Relaxed structures from a DFT study of BCl3 adsorbed on Si(100)-(2×1), with one H on each dimer atom

They can include metastable forms and reference structures, such as a clean host or a free molecule. Learned potentials proposed many of the starting structures, and made any amorphous part.

A slab (BCl3H24Si56), relaxed in r2SCAN+rVV10 with the first 32 atoms held:
84
Lattice="10.8715 0 0 0 10.8715 0 0 0 31" pbc="T T F"
H 0.806 0.806 5.006
H 6.239 0.804 5
H 1.912 1.912 5.006
H 7.35 1.914 5
H 3.524 3.524 5.006
H 8.957 3.522 5
H 4.63 4.63 5.006
H 10.068 4.632 5
H 0.804 6.239 5
H 6.242 6.242 5.006
H 7.348 7.348 5.006
H 1.914 7.35 5
H 3.522 8.957 5
H 8.959 8.959 5.006
H 4.632 10.068 5
H 10.066 10.066 5.006
Si 0 0 5.928
Si 5.436 0 5.928
Si 2.718 2.718 5.928
Si 8.154 2.718 5.928
Si 0 5.436 5.928
Si 5.436 5.436 5.928
Si 2.718 8.154 5.928
Si 8.154 8.154 5.928
Si 4.077 1.359 7.287
Si 9.513 1.359 7.287
Si 1.359 4.077 7.287
Si 6.795 4.077 7.287
Si 4.077 6.795 7.287
Si 9.513 6.795 7.287
Si 1.359 9.513 7.287
Si 6.795 9.513 7.287
Si 8.131 0.022 8.644
Si 5.458 2.695 8.644
Si 10.848 2.743 8.643
Si 8.178 5.413 8.644
Si 2.693 5.459 8.643
Si 0.023 8.13 8.644
Si 5.415 8.177 8.643
Si 2.742 10.849 8.644
Si 1.36 1.364 9.915
Si 4.073 4.077 9.916
Si 6.797 6.796 9.918
Si 9.511 9.51 9.919
Si 6.795 1.358 10.084
Si 9.515 4.078 10.086
Si 1.357 6.793 10.086
Si 4.079 9.513 10.083
Si 10.87 0.005 11.225
Si 2.716 2.72 11.238
Si 5.433 5.437 11.226
Si 8.157 8.15 11.241
Si 5.437 -0.001 11.486
Si 8.154 2.718 11.482
Si 0.001 5.434 11.493
Si 2.72 8.152 11.48
Si 9.59 1.283 12.723
Si 4.002 1.435 12.726
Si 1.437 4.001 12.738
Si 6.715 4.154 12.713
Si 4.154 6.718 12.723
Si 9.435 6.864 12.741
Si 6.872 9.435 12.729
Si 1.286 9.594 12.708
Si 2.213 0.502 13.941
Si 0.509 2.203 13.946
Si 4.933 3.224 13.941
Si 3.233 4.929 13.949
Si 7.633 5.936 13.945
Si 5.94 7.646 13.945
Si 10.37 8.672 13.925
Si 8.662 10.367 13.945
H 2.586 0.116 15.334
H 0.129 2.561 15.344
H 5.318 2.848 15.333
H 2.875 5.311 15.345
H 7.976 5.53 15.336
H 5.56 8.021 15.34
H 10.789 8.33 15.316
H 8.294 10.74 15.343
Cl 10.782 5.387 16.547
B 10.5 6.872 17.414
Cl 8.878 7.479 17.602
Cl 0.965 7.721 18.134

A slab (BCl3H24Si56), relaxed in r2SCAN+rVV10 with the first 32 atoms held:
84
Lattice="10.8715 0 0 0 10.8715 0 0 0 31" pbc="T T F"
H 0.806 0.806 5.006
H 6.239 0.804 5
H 1.912 1.912 5.006
H 7.35 1.914 5
H 3.524 3.524 5.006
H 8.957 3.522 5
H 4.63 4.63 5.006
H 10.068 4.632 5
H 0.804 6.239 5
H 6.242 6.242 5.006
H 7.348 7.348 5.006
H 1.914 7.35 5
H 3.522 8.957 5
H 8.959 8.959 5.006
H 4.632 10.068 5
H 10.066 10.066 5.006
Si 0 0 5.928
Si 5.436 0 5.928
Si 2.718 2.718 5.928
Si 8.154 2.718 5.928
Si 0 5.436 5.928
Si 5.436 5.436 5.928
Si 2.718 8.154 5.928
Si 8.154 8.154 5.928
Si 4.077 1.359 7.287
Si 9.513 1.359 7.287
Si 1.359 4.077 7.287
Si 6.795 4.077 7.287
Si 4.077 6.795 7.287
Si 9.513 6.795 7.287
Si 1.359 9.513 7.287
Si 6.795 9.513 7.287
Si 8.132 0.023 8.644
Si 5.459 2.696 8.644
Si 10.849 2.74 8.644
Si 8.176 5.413 8.643
Si 2.695 5.46 8.644
Si 0.025 8.131 8.644
Si 5.411 8.177 8.644
Si 2.742 10.847 8.643
Si 1.358 1.355 9.916
Si 4.078 4.08 9.917
Si 6.793 6.795 9.917
Si 9.515 9.513 9.918
Si 6.794 1.359 10.084
Si 9.512 4.077 10.082
Si 1.362 6.798 10.086
Si 4.075 9.511 10.086
Si 2.719 2.715 11.225
Si 5.435 5.439 11.238
Si 8.155 8.153 11.228
Si 0.003 10.869 11.239
Si 8.153 2.718 11.483
Si -0.001 5.439 11.479
Si 2.718 8.156 11.495
Si 5.435 10.87 11.483
Si 9.588 1.283 12.724
Si 4 1.436 12.72
Si 1.432 3.997 12.709
Si 6.72 4.153 12.725
Si 4.157 6.724 12.738
Si 9.437 6.872 12.721
Si 6.873 9.434 12.719
Si 1.282 9.588 12.742
Si 2.209 0.519 13.944
Si 0.504 2.217 13.94
Si 4.93 3.222 13.941
Si 3.224 4.917 13.923
Si 7.653 5.94 13.943
Si 5.958 7.646 13.949
Si 10.354 8.66 13.95
Si 8.657 10.366 13.941
H 2.592 0.172 15.344
H 0.132 2.603 15.334
H 5.299 2.849 15.339
H 2.817 5.26 15.317
H 8.034 5.562 15.336
H 5.612 8.035 15.345
H 10.705 8.275 15.347
H 8.274 10.744 15.334
Cl 2.771 8.28 16.468
B 2.86 6.797 17.379
Cl 4.411 6.128 17.803
Cl 1.394 6.016 17.9

A slab (BCl3H24Si56), relaxed in r2SCAN+rVV10 with the first 32 atoms held:
84
Lattice="10.8715 0 0 0 10.8715 0 0 0 31" pbc="T T F"
H 0.806 0.806 5.006
H 6.239 0.804 5
H 1.912 1.912 5.006
H 7.35 1.914 5
H 3.524 3.524 5.006
H 8.957 3.522 5
H 4.63 4.63 5.006
H 10.068 4.632 5
H 0.804 6.239 5
H 6.242 6.242 5.006
H 7.348 7.348 5.006
H 1.914 7.35 5
H 3.522 8.957 5
H 8.959 8.959 5.006
H 4.632 10.068 5
H 10.066 10.066 5.006
Si 0 0 5.928
Si 5.436 0 5.928
Si 2.718 2.718 5.928
Si 8.154 2.718 5.928
Si 0 5.436 5.928
Si 5.436 5.436 5.928
Si 2.718 8.154 5.928
Si 8.154 8.154 5.928
Si 4.077 1.359 7.287
Si 9.513 1.359 7.287
Si 1.359 4.077 7.287
Si 6.795 4.077 7.287
Si 4.077 6.795 7.287
Si 9.513 6.795 7.287
Si 1.359 9.513 7.287
Si 6.795 9.513 7.287
Si 8.13 0.023 8.644
Si 5.457 2.695 8.643
Si 10.849 2.743 8.644
Si 8.179 5.413 8.643
Si 2.693 5.459 8.644
Si 0.024 8.129 8.643
Si 5.414 8.177 8.644
Si 2.741 10.85 8.644
Si 1.36 1.362 9.918
Si 4.075 4.077 9.918
Si 6.798 6.795 9.918
Si 9.512 9.508 9.916
Si 6.793 1.36 10.082
Si 9.515 4.08 10.086
Si 1.357 6.794 10.086
Si 4.076 9.513 10.084
Si 2.716 2.722 11.239
Si 5.437 5.436 11.228
Si 8.156 8.152 11.239
Si 0.001 10.869 11.225
Si 5.435 0 11.484
Si 8.152 2.721 11.479
Si -0.001 5.438 11.495
Si 2.717 8.153 11.483
Si 9.585 1.28 12.709
Si 4.001 1.436 12.726
Si 1.438 4.008 12.739
Si 6.718 4.154 12.721
Si 4.155 6.717 12.718
Si 9.434 6.871 12.741
Si 6.869 9.437 12.725
Si 1.282 9.59 12.721
Si 2.211 0.505 13.943
Si 0.504 2.2 13.924
Si 4.934 3.223 13.944
Si 3.239 4.93 13.949
Si 7.636 5.942 13.95
Si 5.938 7.648 13.941
Si 10.362 8.673 13.944
Si 8.657 10.372 13.94
H 2.579 0.132 15.341
H 0.093 2.544 15.316
H 5.315 2.846 15.338
H 2.894 5.321 15.344
H 7.989 5.557 15.347
H 5.555 8.025 15.335
H 10.744 8.325 15.344
H 8.284 10.758 15.334
Cl 0.052 5.561 16.467
B 0.184 4.082 17.379
Cl 1.754 3.431 17.758
Cl 9.615 3.287 17.948

A slab (BCl3H24Si56), relaxed in r2SCAN+rVV10 with the first 32 atoms held:
84
Lattice="10.8715 0 0 0 10.8715 0 0 0 31" pbc="T T F"
H 0.806 0.806 5.006
H 6.239 0.804 5
H 1.912 1.912 5.006
H 7.35 1.914 5
H 3.524 3.524 5.006
H 8.957 3.522 5
H 4.63 4.63 5.006
H 10.068 4.632 5
H 0.804 6.239 5
H 6.242 6.242 5.006
H 7.348 7.348 5.006
H 1.914 7.35 5
H 3.522 8.957 5
H 8.959 8.959 5.006
H 4.632 10.068 5
H 10.066 10.066 5.006
Si 0 0 5.928
Si 5.436 0 5.928
Si 2.718 2.718 5.928
Si 8.154 2.718 5.928
Si 0 5.436 5.928
Si 5.436 5.436 5.928
Si 2.718 8.154 5.928
Si 8.154 8.154 5.928
Si 4.077 1.359 7.287
Si 9.513 1.359 7.287
Si 1.359 4.077 7.287
Si 6.795 4.077 7.287
Si 4.077 6.795 7.287
Si 9.513 6.795 7.287
Si 1.359 9.513 7.287
Si 6.795 9.513 7.287
Si 8.132 0.024 8.643
Si 5.46 2.695 8.643
Si 10.848 2.741 8.645
Si 8.177 5.412 8.645
Si 2.695 5.458 8.643
Si 0.023 8.13 8.643
Si 5.413 8.177 8.644
Si 2.74 10.849 8.644
Si 1.359 1.36 9.92
Si 4.077 4.077 9.915
Si 6.795 6.794 9.92
Si 9.514 9.514 9.916
Si 6.799 1.363 10.082
Si 9.513 4.077 10.087
Si 1.356 6.791 10.082
Si 4.077 9.513 10.084
Si 10.87 0 11.235
Si 2.72 2.72 11.232
Si 5.434 5.434 11.233
Si 8.156 8.155 11.233
Si 5.44 0.005 11.478
Si 8.157 2.718 11.492
Si 0 5.433 11.491
Si 2.714 8.15 11.479
Si 9.593 1.283 12.734
Si 4.007 1.437 12.719
Si 1.437 3.997 12.731
Si 6.715 4.151 12.73
Si 4.146 6.717 12.72
Si 9.439 6.875 12.729
Si 6.873 9.444 12.719
Si 1.282 9.583 12.72
Si 2.226 0.493 13.931
Si 0.528 2.192 13.942
Si 4.926 3.224 13.95
Si 3.225 4.929 13.948
Si 7.625 5.964 13.922
Si 5.928 7.663 13.93
Si 10.366 8.663 13.95
Si 8.66 10.365 13.948
H 2.603 0.117 15.326
H 0.187 2.538 15.347
H 5.299 2.843 15.344
H 2.851 5.312 15.342
H 7.967 5.624 15.333
H 5.56 8.032 15.33
H 10.746 8.287 15.344
H 8.276 10.736 15.343
Cl 8.43 2.94 16.697
Cl 10.558 5.09 16.799
B 8.999 4.479 17.285
Cl 8.028 5.389 18.407

A slab (BCl3H24Si56), relaxed in r2SCAN+rVV10 with the first 32 atoms held:
84
Lattice="10.8715 0 0 0 10.8715 0 0 0 31" pbc="T T F"
H 0.806 0.806 5.006
H 6.239 0.804 5
H 1.912 1.912 5.006
H 7.35 1.914 5
H 3.524 3.524 5.006
H 8.957 3.522 5
H 4.63 4.63 5.006
H 10.068 4.632 5
H 0.804 6.239 5
H 6.242 6.242 5.006
H 7.348 7.348 5.006
H 1.914 7.35 5
H 3.522 8.957 5
H 8.959 8.959 5.006
H 4.632 10.068 5
H 10.066 10.066 5.006
Si 0 0 5.928
Si 5.436 0 5.928
Si 2.718 2.718 5.928
Si 8.154 2.718 5.928
Si 0 5.436 5.928
Si 5.436 5.436 5.928
Si 2.718 8.154 5.928
Si 8.154 8.154 5.928
Si 4.077 1.359 7.287
Si 9.513 1.359 7.287
Si 1.359 4.077 7.287
Si 6.795 4.077 7.287
Si 4.077 6.795 7.287
Si 9.513 6.795 7.287
Si 1.359 9.513 7.287
Si 6.795 9.513 7.287
Si 8.132 0.022 8.648
Si 5.457 2.697 8.64
Si 10.857 2.718 8.644
Si 8.171 5.431 8.642
Si 2.688 5.466 8.642
Si 0.026 8.129 8.648
Si 5.436 8.168 8.643
Si 2.723 10.855 8.642
Si 4.071 4.083 9.906
Si 9.516 9.51 9.927
Si 1.333 1.327 9.965
Si 9.516 4.077 10.034
Si 6.828 6.821 9.965
Si 4.076 9.509 10.034
Si 6.793 1.361 10.078
Si 1.357 6.798 10.096
Si 2.71 2.722 11.221
Si 5.433 5.444 11.221
Si 8.206 8.187 11.315
Si 10.839 10.82 11.315
Si 8.159 2.752 11.442
Si 5.401 10.867 11.44
Si 10.849 5.407 11.459
Si 2.748 8.176 11.458
Si 9.573 1.34 12.723
Si 3.996 1.443 12.698
Si 1.429 4 12.714
Si 6.712 4.159 12.699
Si 4.154 6.724 12.713
Si 6.812 9.452 12.721
Si 9.46 6.82 12.769
Si 1.335 9.566 12.768
Si 4.928 3.227 13.918
Si 3.228 4.926 13.925
Si 8.001 0.151 13.993
Si 2.231 0.53 13.955
Si 0.512 2.223 13.96
Si 7.624 5.925 13.956
H 1.304 6.851 14.048
Si 5.931 7.643 13.959
Si 0.24 7.916 14.046
H 7.012 1.141 14.508
H 2.669 0.217 15.342
H 5.299 2.855 15.315
H 2.868 5.286 15.328
H 7.937 5.488 15.343
H 0.138 2.611 15.351
H 5.542 8.018 15.351
Cl 8.816 10.199 15.728
B 0.052 8.104 16.043
Cl 9.902 7.005 16.942
Cl 1.125 9.151 16.945
